Relaxed structures from a DFT study of an O vacancy near the interface of Si4O5N2 on Si(001)

They can include metastable forms and reference structures, such as a clean host or a free molecule. Learned potentials proposed many of the starting structures, and made any amorphous part.

A reaction's end (H7N22O53Si154, charge +1), relaxed in HSE06:
236
Lattice="11.5491 0 0 0 11.5491 0 -0.5436 -0.5228 28.8671" pbc="T T T"
O 10.911 7.286 0.153
O 3.304 11.321 0.343
O 0.396 11.352 0.322
Si 10.305 11.416 0.518
Si 9.301 3.832 0.572
O 5.156 6.035 0.611
Si 4.944 11.255 0.634
Si 2.192 3.567 0.663
Si 4.576 7.543 0.676
Si 5.179 3.295 0.833
Si 9.475 7.446 0.999
Si 2.277 7.584 1.041
Si 1.848 11.352 1.135
Si 9.57 1.788 1.827
O 5.559 8.079 1.857
Si 5.472 5.242 2.049
Si 1.802 5.523 2.045
Si 9.563 9.575 1.972
Si 5.485 1.464 2.138
Si 1.846 1.83 2.24
Si 9.39 5.513 2.227
Si 5.54 9.669 2.298
Si 1.823 9.424 2.393
Si 7.588 1.719 3.266
Si 11.363 1.859 3.422
Si 7.4 5.599 3.421
Si 11.41 5.557 3.439
Si 7.626 9.65 3.396
Si 3.656 5.562 3.521
Si 11.345 9.453 3.528
Si 3.704 1.725 3.638
Si 3.696 9.569 3.749
Si 7.506 3.645 4.738
Si 7.509 7.607 4.706
Si 7.592 -0.066 4.822
Si 11.366 7.496 4.822
Si 11.374 11.448 4.79
Si 3.711 3.685 4.924
Si 11.389 3.701 4.87
Si 3.708 7.516 4.882
Si 3.651 11.45 5.06
Si 9.416 7.53 6.139
Si 9.488 -0.106 6.194
Si 1.76 3.68 6.245
Si 5.657 3.668 6.221
Si 9.423 3.696 6.166
Si 1.748 7.533 6.195
Si 5.653 7.554 6.187
Si 5.669 11.424 6.224
Si 1.679 11.434 6.262
Si 9.431 5.627 7.539
Si 1.727 9.475 7.543
Si 9.458 9.477 7.507
Si 1.742 1.778 7.622
Si 5.64 1.763 7.597
Si 9.467 1.791 7.573
Si 1.761 5.626 7.583
Si 5.662 5.624 7.552
Si 5.632 9.479 7.553
Si 3.7 1.748 8.932
Si 7.551 1.755 8.944
Si 3.716 5.631 8.918
Si 7.547 5.628 8.946
Si 11.366 5.63 8.922
Si 3.67 9.496 8.878
Si 7.555 9.489 8.906
Si 11.37 9.485 8.901
Si 11.378 1.776 8.96
Si -0.159 -0.165 10.311
Si 3.691 -0.172 10.3
Si 7.544 -0.164 10.318
Si -0.159 3.696 10.289
Si 3.708 3.678 10.266
Si 7.537 3.68 10.269
Si -0.158 7.586 10.265
Si 3.682 7.593 10.257
Si 7.55 7.582 10.272
Si 9.451 3.638 11.606
Si 1.786 3.657 11.628
Si 5.625 3.688 11.634
Si 1.761 7.558 11.647
Si 9.479 7.606 11.618
Si 5.61 7.662 11.607
Si 1.781 -0.177 11.682
Si 5.604 -0.162 11.683
Si 9.471 -0.158 11.681
Si 9.499 5.611 12.822
Si 5.572 5.702 12.848
Si 1.765 1.753 13.045
Si 5.605 1.768 13.03
Si 9.458 1.76 13.048
Si 1.774 5.587 12.954
Si 1.821 9.455 13.074
Si 5.652 9.509 13.125
Si 9.462 9.487 13.068
Si 7.555 5.772 14.047
Si -0.205 5.413 14.23
Si 3.72 5.682 14.29
Si -0.168 1.695 14.419
Si 7.522 1.744 14.41
Si 3.694 1.809 14.412
Si -0.143 9.417 14.386
Si 3.733 9.464 14.515
Si 7.596 9.605 14.543
Si 7.396 3.888 15.335
Si -0.098 7.345 15.495
Si 7.582 7.516 15.632
Si 3.647 3.807 15.702
Si -0.189 -0.244 15.796
Si 3.739 -0.095 15.796
Si -0.243 3.591 15.816
Si 3.771 7.481 15.854
Si 7.622 -0.02 16.066
Si 9.129 3.848 16.823
Si 5.637 4.435 16.792
Si 9.558 6.97 16.794
Si 5.797 6.777 16.942
Si 1.724 6.871 16.88
Si 1.746 0.18 16.991
H 1.717 1.678 16.991
Si 1.738 4.35 17.002
Si 5.564 -0.029 17.304
Si 9.673 -0.063 17.467
N 9.507 5.384 17.569
O 8.305 2.756 17.805
O 1.306 7.873 18.167
O 5.338 10.118 18.189
O 6.037 3.948 18.343
H 11.026 7.897 18.337
N 5.623 1.35 18.424
O 9.52 10.173 18.438
O 10.199 1.077 18.547
O 2.015 3.662 18.471
O 6.314 6.941 18.497
N 10.036 7.644 18.493
Si 6.885 2.59 18.609
Si 9.944 5.937 19.133
Si 1.82 -0.048 19.322
O 3.376 8.666 19.505
Si 9.392 8.976 19.499
Si 4.397 9.94 19.52
N 3.532 -0.105 19.601
Si 1.775 8.39 19.642
Si 4.502 1.33 19.783
N 1.009 1.481 19.905
Si 7.16 7.016 19.872
Si 10.838 1.308 20.038
Si 1.876 3.03 19.958
N 7.805 8.638 19.974
N 1.15 9.993 20.017
O 7.376 2.3 20.109
N 8.561 5.96 20.128
N 3.426 2.53 20.56
O 1.248 7.107 20.572
Si 0.263 5.738 20.692
O 7.505 -0.325 20.785
O 1.128 4.312 20.753
O 10.367 9.049 20.816
O 5.386 9.651 20.764
O 10.603 -0.008 20.933
O 10.114 2.485 20.891
H 6.167 6.776 20.917
Si 6.981 9.715 21.04
Si 7.006 1.167 21.228
Si -0.08 10.213 21.207
N 5.324 1.166 21.327
Si 8.98 5.641 21.772
N 10.708 5.876 22.03
H 2.856 0.525 22.079
Si 3.835 1.615 22.068
O 8.59 4.137 22.204
Si 9.217 2.651 22.265
O 7.965 1.625 22.442
O 8.024 6.673 22.554
O 7.292 9.239 22.559
O 0.592 10.379 22.666
Si 7.183 7.811 23.325
O 5.598 7.446 23.368
O 3.931 2.048 23.633
O 10.132 2.434 23.565
H 1.254 4.754 23.726
Si 10.948 6.172 23.726
O 10.793 7.756 24.07
Si 1.016 10.899 24.178
N 0.839 5.464 24.311
O 2.513 -0.05 24.38
H 7.061 4.375 24.351
O 9.611 5.554 24.426
O 3.209 8.093 24.351
O 0.039 0.555 24.597
Si 4.687 7.519 24.707
Si 3.584 1.055 24.921
Si 10.475 1.664 24.945
N 7.804 7.759 24.914
N 0.871 9.491 25.129
N 7.095 4.963 25.17
Si 8.363 6.099 25.314
O 4.915 0.283 25.419
O 4.598 6.035 25.383
Si 10.899 8.76 25.35
O 9.775 9.909 25.45
O 9.21 0.913 25.616
Si 2.183 8.501 25.559
N 5.36 8.629 25.834
O 11.008 2.775 25.973
Si 1.335 5.546 25.967
Si 7.04 8.841 26.044
N 7.262 10.56 26.037
O 3.039 1.971 26.131
Si 5.728 5.153 26.178
O 1.794 7.073 26.217
Si 8.893 11.013 26.266
O 2.468 4.474 26.389
Si 5.919 -0.072 26.663
O 10.887 7.908 26.714
O 2.943 9.372 26.671
N 5.093 3.685 26.806
N 8.866 6.172 26.93
Si 3.4 3.302 27.021
N -0.013 5.248 26.997
Si 4.439 9.108 27.191
O 6.468 1.307 27.309
Si -0.407 3.608 27.347
O 6.297 6.041 27.422
Si 10.454 6.51 27.42
O 7.449 8.385 27.551
Si 6.066 2.759 27.942
Si 7.629 6.803 27.946
N 5.085 10.548 27.887
O 9.224 11.008 27.854
O 0.706 2.848 28.22
O 4.368 7.905 28.247
O 9.863 3.577 28.296
O 7.416 3.434 28.513
H 1.213 7.286 28.55
N 3.18 3.002 28.732
